Relaxed structures from a DFT study of these cases:
- an inhibitor layer of (diethylamino)trimethylsilane (bound by SiMe3(NEt2) → SiC7H18N* + ½ H2) on bare Cu(111)
- a full inhibitor layer of (diethylamino)trimethylsilane (bound by SiMe3(NEt2) → SiC7H18N* + ½ H2) on bare Cu(111)

They can include metastable forms and reference structures, such as a clean host or a free molecule. Learned potentials proposed many of the starting structures, and made any amorphous part.

A slab (C28Cu108H72N4Si4), relaxed in r2SCAN+rVV10 with the first 54 atoms held:
216
Lattice="13.0813 0 0 -6.5407 11.3288 0 0 0 25" pbc="T T F"
Cu 2.907 0 6
Cu 7.267 0 6
Cu 11.628 0 6
Cu 0.727 1.259 6
Cu 5.087 1.259 6
Cu 9.448 1.259 6
Cu -1.454 2.518 6
Cu 2.907 2.518 6
Cu 7.267 2.518 6
Cu 0.727 3.776 6
Cu 5.087 3.776 6
Cu 9.448 3.776 6
Cu -1.454 5.035 6
Cu 2.907 5.035 6
Cu 7.267 5.035 6
Cu -3.634 6.294 6
Cu 0.727 6.294 6
Cu 5.087 6.294 6
Cu -1.454 7.553 6
Cu 2.907 7.553 6
Cu 7.267 7.553 6
Cu -3.634 8.811 6
Cu 0.727 8.811 6
Cu 5.087 8.811 6
Cu -5.814 10.07 6
Cu -1.453 10.07 6
Cu 2.907 10.07 6
Cu 1.454 0 8.056
Cu 5.814 0 8.056
Cu 10.174 0 8.056
Cu -0.727 1.259 8.056
Cu 3.634 1.259 8.056
Cu 7.994 1.259 8.056
Cu 1.454 2.518 8.056
Cu 5.814 2.518 8.056
Cu 10.174 2.518 8.056
Cu -0.727 3.776 8.056
Cu 3.634 3.776 8.056
Cu 7.994 3.776 8.056
Cu -2.907 5.035 8.056
Cu 1.454 5.035 8.056
Cu 5.814 5.035 8.056
Cu -0.727 6.294 8.056
Cu 3.634 6.294 8.056
Cu 7.994 6.294 8.056
Cu -2.907 7.553 8.056
Cu 1.454 7.553 8.056
Cu 5.814 7.553 8.056
Cu -5.087 8.811 8.056
Cu -0.727 8.811 8.056
Cu 3.634 8.811 8.056
Cu -2.907 10.07 8.056
Cu 1.454 10.07 8.056
Cu 5.814 10.07 8.056
Cu 8.729 0.011 10.145
Cu 2.172 1.246 10.092
Cu 6.539 1.245 10.092
Cu 10.871 1.249 10.137
Cu -0.013 2.502 10.099
Cu 4.35 2.502 10.087
Cu 8.729 2.485 10.138
Cu 2.167 3.765 10.099
Cu 6.539 3.761 10.094
Cu 10.894 3.763 10.099
Cu -0.011 5.022 10.101
Cu 4.35 5.022 10.091
Cu 8.715 5.02 10.091
Cu -2.187 6.275 10.106
Cu 2.172 6.283 10.098
Cu 6.53 6.281 10.094
Cu -0.01 7.538 10.094
Cu 4.348 7.54 10.091
Cu 8.715 7.535 10.093
Cu -2.189 8.796 10.093
Cu 2.173 8.803 10.1
Cu 6.532 8.798 10.098
Cu -4.37 10.053 10.092
Cu 0.002 10.06 10.093
Cu 4.35 10.06 10.095
Cu -2.19 11.314 10.089
Cu 6.527 11.316 10.1
Cu 0.721 1.242 12.129
Cu 5.075 1.239 12.124
Cu 2.897 2.502 12.128
Cu 7.243 2.503 12.123
Cu 11.627 2.514 12.134
Cu 5.069 3.756 12.114
Cu 9.442 3.782 12.12
Cu 2.895 5.018 12.141
Cu 7.262 5.023 12.129
Cu 0.716 6.28 12.134
Cu 5.066 6.279 12.126
Cu -1.465 7.535 12.139
Cu 7.261 7.534 12.132
Cu -3.646 8.79 12.139
Cu 0.711 8.787 12.132
Cu 5.076 8.781 12.132
Cu 2.895 10.041 12.132
Cu 7.267 10.047 12.139
Cu -1.462 10.051 12.116
Cu -3.646 11.304 12.127
Cu 0.707 11.313 12.134
Cu 5.079 11.3 12.121
Cu 0.72 3.761 12.152
Cu -1.458 5.016 12.172
Cu 9.434 6.284 12.152
Cu 2.896 7.531 12.152
Cu 9.43 1.236 12.508
H 4.885 11.129 14.108
H 6.102 5.785 14.288
H -2.192 10.113 14.363
H 8.041 3.116 14.491
H -1.037 5.709 14.519
C 9.54 1.579 14.6
H 10.327 2.34 14.55
H 5.203 3.589 14.612
H 0.965 4.461 14.635
H 4.97 0.777 14.734
H 1.562 9.234 14.711
H 2.472 0.785 14.838
H 0.449 10.578 14.839
H 3.142 2.399 14.873
H 9.72 5.578 14.93
H 7.853 6.923 14.912
H -2.966 7.944 14.917
H 7.389 1.569 15.004
H 5.822 8.369 14.959
H 0.314 0.618 15.135
H -0.756 2.004 15.073
C 8.259 2.227 15.093
H 0.854 6.898 15.147
C 11.339 0.055 15.195
C 5.929 5.427 15.306
H 2.488 6.292 15.284
H 7.295 9.271 15.276
N 9.988 0.507 15.449
C 3.066 1.472 15.447
C -1.355 5.206 15.432
C -2.289 9.852 15.42
C 1.094 9.919 15.427
C 12.462 1.022 15.535
C 5.076 4.246 15.487
H 4.011 4.509 15.496
C 4.436 0.872 15.689
C 0.975 4.809 15.682
C 1.493 6.235 15.736
C -2.434 8.431 15.742
C 6.629 8.504 15.686
H 4.97 10.448 15.718
C -2.794 5.148 15.758
H -1.455 7.913 15.788
H 9.927 4.126 15.897
C 7.389 7.209 15.865
H 8.344 2.54 16.146
H 0.459 9.328 16.094
H 1.622 4.132 16.24
N -0.397 4.674 16.205
H 5.047 1.493 16.346
N 6.524 6.09 16.292
N -2.211 10.855 16.29
H 2.531 1.671 16.38
H 5.301 3.688 16.399
Si 2.387 10.827 16.408
H -0.515 1.143 16.619
H 8.186 7.316 16.602
H 3.798 8.773 16.585
H 6.209 8.863 16.628
H -3.038 5.701 16.681
H -2.944 8.234 16.688
H 1.546 6.611 16.764
H 10.758 2.37 17.187
C 3.401 9.511 17.286
H 7.184 0.997 17.39
H -4.675 9.459 17.678
C 8.05 0.456 17.774
H -5.002 11.179 17.814
H 1.161 2.439 17.874
Si -0.663 4.133 17.885
H 3.884 4.997 17.865
H 4.229 9.914 17.877
H 8.028 4.038 18.033
Si 6.257 5.751 18.031
H 2.727 8.986 17.971
Si -2.577 10.736 18.039
C 10.965 2.976 18.071
H 6.463 3.252 18.144
H 3.997 6.744 18.093
C -4.395 10.364 18.218
H 8.704 1.179 18.268
H 10.057 3.525 18.327
H 3.82 1.886 18.366
C 4.428 5.785 18.388
H -0.526 9.385 18.373
C 0.894 3.301 18.487
H 1.749 3.979 18.525
C 7.035 4.117 18.481
H 1.156 11.08 18.533
H -1.908 6.141 18.638
H -1.952 8.416 18.735
C 4.349 1.051 18.829
H 5.419 1.264 18.822
H -0.17 6.386 18.833
H 6.741 8.089 18.767
C -1.521 9.412 18.823
H 11.169 2.286 18.896
C -0.974 5.653 18.929
H 8.19 7.082 18.893
C 7.104 7.09 19.013
H -4.664 10.224 19.269
H 0.716 2.939 19.504
H 4.259 5.654 19.461
H 7.147 4.037 19.566
H 4.031 1.003 19.875
H -1.397 9.625 19.889
H -1.062 5.382 19.985
H 6.895 6.915 20.072

A slab (C28Cu108H72N4Si4, net moment 1.8 μB), relaxed in r2SCAN+rVV10 with the first 54 atoms held:
216
Lattice="13.0813 0 0 -6.5407 11.3288 0 0 0 25" pbc="T T F"
Cu 2.907 0 6
Cu 7.267 0 6
Cu 11.628 0 6
Cu 0.727 1.259 6
Cu 5.087 1.259 6
Cu 9.448 1.259 6
Cu -1.454 2.518 6
Cu 2.907 2.518 6
Cu 7.267 2.518 6
Cu 0.727 3.776 6
Cu 5.087 3.776 6
Cu 9.448 3.776 6
Cu -1.454 5.035 6
Cu 2.907 5.035 6
Cu 7.267 5.035 6
Cu -3.634 6.294 6
Cu 0.727 6.294 6
Cu 5.087 6.294 6
Cu -1.454 7.553 6
Cu 2.907 7.553 6
Cu 7.267 7.553 6
Cu -3.634 8.811 6
Cu 0.727 8.811 6
Cu 5.087 8.811 6
Cu -5.814 10.07 6
Cu -1.453 10.07 6
Cu 2.907 10.07 6
Cu 1.454 0 8.056
Cu 5.814 0 8.056
Cu 10.174 0 8.056
Cu -0.727 1.259 8.056
Cu 3.634 1.259 8.056
Cu 7.994 1.259 8.056
Cu 1.454 2.518 8.056
Cu 5.814 2.518 8.056
Cu 10.174 2.518 8.056
Cu -0.727 3.776 8.056
Cu 3.634 3.776 8.056
Cu 7.994 3.776 8.056
Cu -2.907 5.035 8.056
Cu 1.454 5.035 8.056
Cu 5.814 5.035 8.056
Cu -0.727 6.294 8.056
Cu 3.634 6.294 8.056
Cu 7.994 6.294 8.056
Cu -2.907 7.553 8.056
Cu 1.454 7.553 8.056
Cu 5.814 7.553 8.056
Cu -5.087 8.811 8.056
Cu -0.727 8.811 8.056
Cu 3.634 8.811 8.056
Cu -2.907 10.07 8.056
Cu 1.454 10.07 8.056
Cu 5.814 10.07 8.056
Cu 8.728 0.01 10.141
Cu 2.173 1.245 10.093
Cu 6.538 1.244 10.093
Cu 10.871 1.247 10.134
Cu -0.012 2.502 10.098
Cu 4.35 2.502 10.09
Cu 8.727 2.485 10.135
Cu 2.169 3.764 10.099
Cu 6.538 3.761 10.094
Cu 10.894 3.762 10.095
Cu -0.009 5.022 10.099
Cu 4.351 5.022 10.093
Cu 8.715 5.02 10.091
Cu -2.188 6.278 10.102
Cu 2.172 6.282 10.099
Cu 6.53 6.282 10.094
Cu -0.01 7.538 10.096
Cu 4.348 7.539 10.092
Cu 8.714 7.536 10.095
Cu -2.189 8.796 10.096
Cu 2.172 8.803 10.1
Cu 6.532 8.799 10.098
Cu -4.369 10.053 10.094
Cu 0.001 10.059 10.095
Cu 4.351 10.059 10.095
Cu -2.189 11.314 10.09
Cu 6.527 11.316 10.1
Cu 0.72 1.242 12.129
Cu 5.074 1.238 12.127
Cu 2.897 2.501 12.131
Cu 7.243 2.501 12.122
Cu 11.625 2.511 12.126
Cu 0.719 3.76 12.147
Cu 5.069 3.756 12.119
Cu 9.442 3.78 12.117
Cu 2.894 5.017 12.141
Cu 7.261 5.023 12.125
Cu 0.716 6.277 12.136
Cu 5.068 6.278 12.128
Cu -1.465 7.533 12.143
Cu 2.896 7.53 12.149
Cu 7.261 7.534 12.134
Cu -3.645 8.789 12.142
Cu 0.711 8.786 12.132
Cu 5.076 8.78 12.132
Cu -1.464 10.05 12.122
Cu 2.895 10.042 12.13
Cu 7.266 10.047 12.138
Cu -3.646 11.305 12.127
Cu 0.708 11.313 12.133
Cu 5.078 11.3 12.122
Cu -1.46 5.017 12.152
Cu 9.436 6.282 12.151
Cu 9.429 1.237 12.498
H 4.889 11.135 14.1
H 6.172 5.821 14.359
H -2.233 10.133 14.447
H 10.323 2.34 14.535
H 8.037 3.115 14.487
C 9.537 1.581 14.607
H -1.038 5.587 14.568
H 5.214 3.633 14.653
H 0.97 4.424 14.711
H 1.574 9.223 14.704
H 4.998 0.804 14.82
H 0.457 10.57 14.823
H 2.5 0.782 14.86
H 3.142 2.412 14.92
H 7.383 1.566 14.996
H 9.722 5.503 15.013
H 7.938 6.93 15.034
H -2.86 7.912 15.033
H 5.91 8.389 14.989
H 0.313 0.646 15.123
H -0.769 2.024 15.058
C 8.251 2.225 15.088
C 11.343 0.067 15.188
H 0.846 6.867 15.215
H 2.49 6.273 15.331
H 7.38 9.289 15.34
N 9.988 0.509 15.436
C 5.977 5.456 15.367
C 1.104 9.914 15.412
C 12.457 1.044 15.521
C 3.069 1.478 15.483
C 5.11 4.279 15.536
C -1.349 5.137 15.51
C -2.299 9.874 15.504
H 4.045 4.544 15.585
C 6.697 8.53 15.736
H 4.979 10.463 15.714
C 4.442 0.9 15.763
C 0.99 4.78 15.754
C -2.786 5.096 15.849
C 1.501 6.21 15.794
C -2.387 8.451 15.86
H 9.933 4.08 16.024
C 7.44 7.231 15.963
H -1.393 7.987 15.99
H 8.331 2.539 16.14
H 0.465 9.328 16.081
H 1.652 4.111 16.304
N -0.374 4.64 16.3
H 5.026 1.547 16.419
H 2.508 1.661 16.404
H 5.354 3.698 16.428
N 6.561 6.124 16.38
Si 2.387 10.821 16.403
N -2.183 10.892 16.38
H -0.518 1.172 16.603
H 3.82 8.779 16.581
H 8.215 7.354 16.72
H 6.249 8.903 16.66
H -3.025 5.679 16.753
H 1.564 6.588 16.819
H -2.946 8.262 16.779
H 10.817 2.362 17.321
C 3.413 9.516 17.277
H 7.176 0.983 17.38
C 8.053 0.457 17.761
H -4.656 9.502 17.787
H 3.915 4.998 17.92
H 4.235 9.927 17.87
H -4.981 11.222 17.93
H 1.193 2.436 17.979
Si -0.618 4.143 17.989
H 2.743 8.986 17.962
H 8.062 4.068 18.135
Si 6.281 5.773 18.1
Si -2.55 10.778 18.117
H 8.703 1.19 18.244
C 11.013 2.981 18.198
H 6.497 3.275 18.196
H 4.007 6.741 18.182
C -4.369 10.407 18.324
H 3.847 1.929 18.443
H 10.101 3.528 18.438
H -0.522 9.384 18.449
C 4.45 5.782 18.46
H 1.172 11.084 18.529
C 0.942 3.31 18.583
H 1.805 3.98 18.594
C 7.057 4.137 18.558
H -1.847 6.17 18.712
C 4.377 1.094 18.906
H 5.447 1.31 18.897
H -0.112 6.393 18.936
H 6.751 8.109 18.853
H -1.966 8.463 18.859
C -1.507 9.449 18.916
H 11.217 2.306 19.035
C -0.926 5.67 19.023
H 8.198 7.103 19.004
C 7.109 7.109 19.104
H -4.625 10.266 19.378
H 4.28 5.627 19.53
H 0.78 2.966 19.609
H 7.141 4.043 19.645
H 4.061 1.05 19.952
H -1.358 9.683 19.974
H -1.036 5.407 20.079
H 6.881 6.933 20.159

A slab (C35Cu108H90N5Si5), relaxed in r2SCAN+rVV10 with the first 54 atoms held:
243
Lattice="13.0813 0 0 -6.5407 11.3288 0 0 0 25" pbc="T T F"
Cu 2.907 0 6
Cu 7.267 0 6
Cu 11.628 0 6
Cu 0.727 1.259 6
Cu 5.087 1.259 6
Cu 9.448 1.259 6
Cu -1.454 2.518 6
Cu 2.907 2.518 6
Cu 7.267 2.518 6
Cu 0.727 3.776 6
Cu 5.087 3.776 6
Cu 9.448 3.776 6
Cu -1.454 5.035 6
Cu 2.907 5.035 6
Cu 7.267 5.035 6
Cu -3.634 6.294 6
Cu 0.727 6.294 6
Cu 5.087 6.294 6
Cu -1.454 7.553 6
Cu 2.907 7.553 6
Cu 7.267 7.553 6
Cu -3.634 8.811 6
Cu 0.727 8.811 6
Cu 5.087 8.811 6
Cu -5.814 10.07 6
Cu -1.453 10.07 6
Cu 2.907 10.07 6
Cu 1.454 0 8.056
Cu 5.814 0 8.056
Cu 10.174 0 8.056
Cu -0.727 1.259 8.056
Cu 3.634 1.259 8.056
Cu 7.994 1.259 8.056
Cu 1.454 2.518 8.056
Cu 5.814 2.518 8.056
Cu 10.174 2.518 8.056
Cu -0.727 3.776 8.056
Cu 3.634 3.776 8.056
Cu 7.994 3.776 8.056
Cu -2.907 5.035 8.056
Cu 1.454 5.035 8.056
Cu 5.814 5.035 8.056
Cu -0.727 6.294 8.056
Cu 3.634 6.294 8.056
Cu 7.994 6.294 8.056
Cu -2.907 7.553 8.056
Cu 1.454 7.553 8.056
Cu 5.814 7.553 8.056
Cu -5.087 8.811 8.056
Cu -0.727 8.811 8.056
Cu 3.634 8.811 8.056
Cu -2.907 10.07 8.056
Cu 1.454 10.07 8.056
Cu 5.814 10.07 8.056
Cu 2.171 1.247 10.101
Cu 6.529 1.246 10.098
Cu 10.894 1.245 10.104
Cu -0.004 2.504 10.102
Cu 4.352 2.505 10.103
Cu 8.709 2.503 10.097
Cu 2.173 3.764 10.106
Cu 6.529 3.761 10.103
Cu 10.894 3.762 10.101
Cu -0.007 5.02 10.102
Cu 4.351 5.018 10.104
Cu 8.71 5.023 10.098
Cu -2.187 6.278 10.098
Cu 2.176 6.278 10.101
Cu 6.529 6.279 10.096
Cu -0.005 7.535 10.097
Cu 4.353 7.539 10.105
Cu 8.717 7.539 10.093
Cu -2.187 8.8 10.095
Cu 2.174 8.793 10.097
Cu 6.533 8.802 10.097
Cu -4.37 10.06 10.1
Cu -0.008 10.055 10.096
Cu 4.355 10.061 10.092
Cu -2.19 11.318 10.103
Cu 2.171 11.315 10.092
Cu 6.533 11.319 10.1
Cu 9.432 1.237 12.133
Cu 2.898 2.497 12.144
Cu 11.624 2.5 12.14
Cu 9.432 3.757 12.125
Cu -1.464 5.018 12.147
Cu 7.25 5.013 12.138
Cu 0.722 6.273 12.142
Cu 5.074 6.27 12.145
Cu 9.436 6.276 12.139
Cu -1.465 7.539 12.127
Cu 7.264 7.533 12.113
Cu -3.644 8.795 12.131
Cu 0.718 8.796 12.136
Cu 5.074 8.805 12.132
Cu -1.462 10.054 12.14
Cu 2.9 10.051 12.119
Cu 7.256 10.059 12.148
Cu -3.646 11.314 12.149
Cu 0.714 11.309 12.133
Cu 0.714 1.239 12.153
Cu 5.076 1.242 12.154
Cu 7.254 2.494 12.151
Cu 0.716 3.758 12.153
Cu 5.074 3.756 12.159
Cu 2.895 5.018 12.16
Cu 2.895 7.532 12.154
Cu 5.08 11.309 12.155
H 2.908 2.097 14.616
H 9.664 2.503 14.648
H -1.721 5.656 14.551
H 9.353 5.918 14.608
H 5.72 6.848 14.556
H 0.162 7.597 14.605
H 1.415 11.311 14.555
H 7.017 8.01 14.814
H 5.334 8.515 14.814
H 11.367 2.258 14.911
H 7.168 5.298 14.901
H -4.032 8.567 14.869
H 3.573 10.146 14.854
H -0.933 11.127 14.857
H -2.212 7.673 15.012
H 2.303 8.985 15.023
H -2.71 9.71 14.952
H 0.87 0.917 15.17
H 1.856 3.339 15.18
H 8.038 3.833 15.234
H 0.486 5.502 15.236
C 6.026 7.724 15.164
C 10.398 2.259 15.425
H 3.137 4.985 15.382
H 4.875 5.191 15.393
H 6.933 1.767 15.531
C 2.379 2.44 15.528
C -3.585 9.347 15.489
C 2.739 9.868 15.518
H -4.296 10.176 15.53
H 6.604 10.395 15.452
C 1.739 10.934 15.53
H 4.554 0.979 15.607
C 7.85 4.837 15.62
C -0.211 7.902 15.589
H -0.258 8.992 15.591
H 10.188 1.235 15.742
H -0.324 4.025 15.673
C 9.107 5.686 15.661
C -1.593 5.764 15.651
H 3.587 7.338 15.712
C 5.383 0.299 15.804
C -1.596 7.322 15.841
C -0.259 5.088 15.919
H 11.966 0.268 15.967
C 1.437 1.411 15.953
C 3.983 5.258 16.016
H 8.866 6.646 16.131
C 6.591 1.06 16.297
H 3.104 2.722 16.288
N -2.756 5.13 16.286
H 0.51 7.581 16.344
C 6.047 10.771 16.311
H 3.118 9.58 16.497
H -1.473 10.883 16.537
N 7.707 0.134 16.6
H 7.336 4.765 16.58
C 3.772 6.663 16.552
C 6.022 7.516 16.607
H 5.402 9.965 16.655
Si 10.333 3.48 16.834
H 4.078 4.539 16.832
H 0.101 5.2 16.94
C -3.269 8.892 16.901
N -2.214 7.871 17.065
N 1.234 1.038 17.215
H 6.362 1.624 17.201
H 2.889 6.697 17.195
H 6.922 7.699 17.18
N 4.926 7.146 17.318
H 7.978 2.773 17.365
H -4.211 8.534 17.359
H -2.997 9.784 17.483
C -6.161 11.184 17.468
H -0.367 3.234 17.711
H 1.864 4.105 17.688
H 10.42 0.328 17.798
H -5.506 10.354 17.765
C 8.844 3.121 17.914
H 4.376 1.698 17.97
C -1.377 3.04 18.046
H 1.704 8.504 18.006
H 0.029 9.038 18.061
H 11.612 1.964 18.211
H 12.834 0.082 18.331
Si 1.544 10.959 18.289
H 8.546 3.988 18.498
H 8.687 6.281 18.495
C 1.018 9.198 18.492
H 9.143 2.348 18.624
H 3.842 10.109 18.633
C 3.386 11.102 18.594
H 3.885 0.177 18.722
Si 1.996 1.787 18.668
C 1.944 3.654 18.677
H 0.301 6.745 18.653
Si -2.142 7.337 18.708
C 3.773 1.261 18.767
H 6.748 5.028 18.785
H -0.72 5.328 18.878
H -1.531 3.516 19.018
H 5.14 4.358 19.035
H 2.874 4.012 19.127
C -0.599 6.374 19.14
Si 5.098 6.848 19.06
H 1.118 4.027 19.282
C 5.822 5.151 19.348
C -3.631 6.328 19.276
H 7.143 1.717 19.37
H 7.243 8.119 19.351
H 6.052 0.33 19.498
H 10.135 0.281 19.539
C 7.097 0.637 19.502
H 9.748 5.303 19.497
H 2.655 6.385 19.452
H 5.829 9.166 19.533
H 0.97 8.938 19.553
H -1.509 9.636 19.6
H 4.182 1.605 19.721
C 6.227 8.17 19.745
C -2.233 8.855 19.834
H -3.231 9.303 19.816
C 3.444 6.987 19.905
H 3.1 8.021 19.943
C 1.103 1.131 20.168
H 0.049 1.416 20.183
H -0.442 6.431 20.222
H 8.995 6.744 20.178
H 1.175 0.046 20.271
H 6.056 4.999 20.406
H 7.496 0.405 20.495
H 6.295 8.063 20.832
H 3.559 6.642 20.937
H -2.05 8.532 20.864
H 1.576 1.576 21.049

A slab (C35Cu108H90N5Si5, net moment 1.8 μB), relaxed in r2SCAN+rVV10 with the first 54 atoms held:
243
Lattice="13.0813 0 0 -6.5407 11.3288 0 0 0 25" pbc="T T F"
Cu 2.907 0 6
Cu 7.267 0 6
Cu 11.628 0 6
Cu 0.727 1.259 6
Cu 5.087 1.259 6
Cu 9.448 1.259 6
Cu -1.454 2.518 6
Cu 2.907 2.518 6
Cu 7.267 2.518 6
Cu 0.727 3.776 6
Cu 5.087 3.776 6
Cu 9.448 3.776 6
Cu -1.454 5.035 6
Cu 2.907 5.035 6
Cu 7.267 5.035 6
Cu -3.634 6.294 6
Cu 0.727 6.294 6
Cu 5.087 6.294 6
Cu -1.454 7.553 6
Cu 2.907 7.553 6
Cu 7.267 7.553 6
Cu -3.634 8.811 6
Cu 0.727 8.811 6
Cu 5.087 8.811 6
Cu -5.814 10.07 6
Cu -1.453 10.07 6
Cu 2.907 10.07 6
Cu 1.454 0 8.056
Cu 5.814 0 8.056
Cu 10.174 0 8.056
Cu -0.727 1.259 8.056
Cu 3.634 1.259 8.056
Cu 7.994 1.259 8.056
Cu 1.454 2.518 8.056
Cu 5.814 2.518 8.056
Cu 10.174 2.518 8.056
Cu -0.727 3.776 8.056
Cu 3.634 3.776 8.056
Cu 7.994 3.776 8.056
Cu -2.907 5.035 8.056
Cu 1.454 5.035 8.056
Cu 5.814 5.035 8.056
Cu -0.727 6.294 8.056
Cu 3.634 6.294 8.056
Cu 7.994 6.294 8.056
Cu -2.907 7.553 8.056
Cu 1.454 7.553 8.056
Cu 5.814 7.553 8.056
Cu -5.087 8.811 8.056
Cu -0.727 8.811 8.056
Cu 3.634 8.811 8.056
Cu -2.907 10.07 8.056
Cu 1.454 10.07 8.056
Cu 5.814 10.07 8.056
Cu 2.172 1.247 10.102
Cu 6.53 1.246 10.099
Cu 10.894 1.245 10.102
Cu -0.004 2.504 10.102
Cu 4.353 2.504 10.104
Cu 8.709 2.502 10.097
Cu 2.174 3.764 10.105
Cu 6.53 3.76 10.103
Cu 10.895 3.763 10.101
Cu -0.007 5.02 10.103
Cu 4.352 5.018 10.104
Cu 8.711 5.023 10.097
Cu -2.186 6.278 10.099
Cu 2.177 6.278 10.1
Cu 6.53 6.279 10.097
Cu -0.005 7.536 10.097
Cu 4.355 7.539 10.102
Cu 8.716 7.539 10.094
Cu -2.187 8.8 10.095
Cu 2.174 8.793 10.096
Cu 6.534 8.802 10.098
Cu -4.369 10.06 10.1
Cu -0.007 10.056 10.096
Cu 4.356 10.059 10.093
Cu -2.189 11.318 10.103
Cu 2.171 11.315 10.091
Cu 6.534 11.319 10.101
Cu 9.431 1.235 12.132
Cu 2.896 2.498 12.143
Cu 11.624 2.499 12.134
Cu 9.433 3.755 12.122
Cu -1.463 5.019 12.148
Cu 7.251 5.013 12.136
Cu 0.723 6.274 12.137
Cu 5.073 6.27 12.141
Cu 9.437 6.275 12.139
Cu -1.463 7.539 12.127
Cu 2.897 7.532 12.149
Cu 7.261 7.534 12.118
Cu -3.644 8.794 12.131
Cu 0.718 8.796 12.137
Cu 5.075 8.799 12.134
Cu 2.899 10.05 12.119
Cu -1.461 10.054 12.138
Cu 7.257 10.056 12.15
Cu -3.646 11.312 12.147
Cu 0.714 11.309 12.134
Cu 5.08 11.307 12.148
Cu 0.716 1.239 12.154
Cu 5.076 1.241 12.152
Cu 7.254 2.494 12.152
Cu 0.718 3.757 12.152
Cu 5.075 3.755 12.157
Cu 2.897 5.018 12.158
H -1.558 5.558 14.508
H 9.826 2.388 14.607
H 9.515 5.804 14.568
H 0.356 7.492 14.618
H 1.589 11.17 14.587
H 3.059 2.083 14.688
H 5.793 6.742 14.683
H 11.532 2.127 14.867
H 7.323 5.208 14.888
H 7.111 7.886 14.881
H -3.877 8.417 14.858
H 5.442 8.423 14.935
H -2.58 9.595 14.942
H 3.777 10.033 14.933
H -0.772 10.959 14.897
H -2.023 7.575 14.993
H 2.511 8.853 15.029
H 1.116 0.752 15.246
H 8.185 3.727 15.193
H 0.649 5.379 15.18
C 6.123 7.619 15.26
C 10.562 2.135 15.378
H 2.025 3.268 15.425
H 7.093 1.613 15.548
H 3.413 4.786 15.535
C -3.446 9.206 15.478
H -4.175 10.018 15.528
H 6.745 10.296 15.523
H 4.714 0.826 15.627
C 2.569 2.338 15.64
H -0.167 3.901 15.608
C 8.012 4.73 15.59
H 5.14 5.066 15.619
C -1.427 5.648 15.612
C 9.274 5.569 15.623
C -0.028 7.78 15.604
H -0.069 8.87 15.63
C 2.921 9.73 15.553
C 1.913 10.793 15.56
H 10.344 1.113 15.695
C 5.542 0.148 15.834
C -1.421 7.206 15.827
C -0.094 4.961 15.863
H 3.702 7.15 15.865
C 1.656 1.263 16.034
H 12.147 0.193 16.071
H 9.041 6.529 16.097
N -2.588 5.005 16.235
C 4.218 5.101 16.199
C 6.753 0.912 16.32
H 3.332 2.558 16.385
H 0.682 7.439 16.36
C 6.208 10.673 16.393
H 3.273 9.424 16.537
H 7.51 4.658 16.556
H -1.316 10.743 16.577
N 1.33 11.323 16.633
C 3.935 6.501 16.714
C 6.164 7.421 16.717
H 5.547 9.878 16.732
Si 10.501 3.355 16.791
H 0.275 5.062 16.882
C -3.117 8.754 16.887
H 4.311 4.389 17.022
N -2.053 7.739 17.046
H 6.519 1.485 17.216
N 1.413 0.909 17.308
H 8.144 2.65 17.308
H 7.054 7.683 17.275
H -4.052 8.387 17.349
H 3.052 6.496 17.359
N 5.057 7.076 17.464
H -2.85 9.649 17.466
C -5.973 11.049 17.545
H -0.196 3.133 17.676
H 10.589 0.206 17.829
H 2.06 3.988 17.79
H -5.323 10.203 17.806
C 9.008 2.994 17.863
C -1.207 2.915 17.997
H 4.553 1.6 18.082
H 11.804 1.833 18.137
H 1.901 8.372 18.071
H 0.219 8.893 18.097
Si 1.713 10.83 18.321
H 6.494 11.249 18.424
H 8.708 3.855 18.455
H 8.844 6.154 18.472
C 1.2 9.065 18.54
H 9.306 2.213 18.565
H 0.466 6.607 18.633
C 3.553 10.985 18.627
Si -1.979 7.202 18.69
H 4.015 9.995 18.679
H 4.055 0.063 18.794
Si 2.159 1.66 18.754
C 2.091 3.527 18.777
H 6.863 4.911 18.841
H -0.562 5.189 18.824
C 3.941 1.146 18.863
H -1.379 3.366 18.978
C -0.439 6.23 19.106
C -3.469 6.192 19.248
Si 5.267 6.772 19.187
H 1.23 3.887 19.341
H 2.991 3.891 19.28
H 5.272 4.28 19.255
H 7.308 1.6 19.366
H 7.418 8.041 19.444
H 6.222 0.215 19.531
C 7.266 0.523 19.522
C 5.992 5.071 19.478
H 9.907 5.163 19.459
H 10.293 0.175 19.568
H 2.836 6.301 19.63
H 1.14 8.815 19.602
H -1.349 9.501 19.584
H 6.009 9.085 19.674
H 4.344 1.468 19.828
C -2.068 8.716 19.818
H -3.069 9.158 19.805
C 6.411 8.087 19.863
C 3.63 6.905 20.071
H 3.282 7.938 20.114
H -0.288 6.264 20.19
H 9.161 6.599 20.156
C 1.267 1.001 20.255
H 0.206 1.26 20.254
H -5.178 11.248 20.372
H 7.672 0.314 20.517
H 6.315 4.948 20.516
H -1.881 8.392 20.847
H 6.505 7.965 20.946
H 1.717 1.468 21.136
H 3.764 6.56 21.101
